Computed properties of RaMnTeO6 (P312)

The starting structure is a guess, made by putting other elements into another crystal's structure, with its cell estimated from like compounds, by learned potentials and a fit to DFT's volumes.

Method
We optimised the atoms and lattice with plane-wave PBEsol in VASP, keeping the symmetry. We then ran the hybrid HSE06 (VASP) on the result. For comparison we relaxed it with SCAN (VASP).

Computing times, on virtual CPUs of a shared Intel Xeon server
Method | k-points | One run
PBEsol (VASP) | 6×6×4 | 4.7 min on 1 CPU
SCAN (VASP) | 6×6×4 | 3.2 min on 4 CPUs
HSE06 (VASP) | 3×3×3 | 5.7 min on 12 CPUs
DD-r2SCANH (VASP) | 3×3×3 | 4.5 min on 8 CPUs
One run is the wall time to compute the 9-atom cell from scratch, at fixed geometry with those k-points, plus any analysis of its bands, orbitals and charges, which differs between methods. One run of DD-r2SCANH (VASP) leaves out the run for its permittivity.

Spin-orbit coupling is left out of the properties listed below, though the crystal holds Ra and Te. The formation energy's elemental references include antiferromagnetic fcc Mn. The spins were started parallel, and another order may lie lower.

Structure
The crystal is trigonal (P312). Its primitive cell in POSCAR format:
RaMnTeO6
1.0
5.1285 0 0
-2.5643 4.4414 0
0 0 5.9335
O Mn Te Ra
6 1 1 1
Direct
0.0065 0.3905 0.6835
0.6095 0.6161 0.6835
0.3839 0.9935 0.6835
0.6095 0.9935 0.3165
0.3839 0.3905 0.3165
0.0065 0.6161 0.3165
0.3333 0.6667 0.5
0.6667 0.3333 0.5
0 0 0

Properties
Band gap (eV): PBEsol gives 0.97, HSE06 gives 3.75, SCAN gives 2.13
Formation energy (eV/atom): PBEsol gives −1.886, SCAN gives −2.091
Spin moment per atom (μB): PBEsol gives 0.33, HSE06 gives 0.33, SCAN gives 0.33
Volume per atom (Å³): PBEsol gives 15.02, SCAN gives 15.06

In PBEsol the valence edge is mainly Mn d and O p; the conduction edge is mainly Mn d.

Stability
At 0 K, PBEsol finds no imaginary vibration at the zone centre.